Relaxed crystal structures

Hf3C2As (P63/mmc), relaxed in r2SCAN:
{"group": "P6_3/mmc", "cell": {"a": 3.387, "c": 17.686}, "sites": [["Hf", "2a", 0, 0, 0], ["Hf", "4f", "1/3", "2/3", 0.1431], ["C", "4f", "1/3", "2/3", 0.5772], ["As", "2b", 0, 0, 0.25]]}
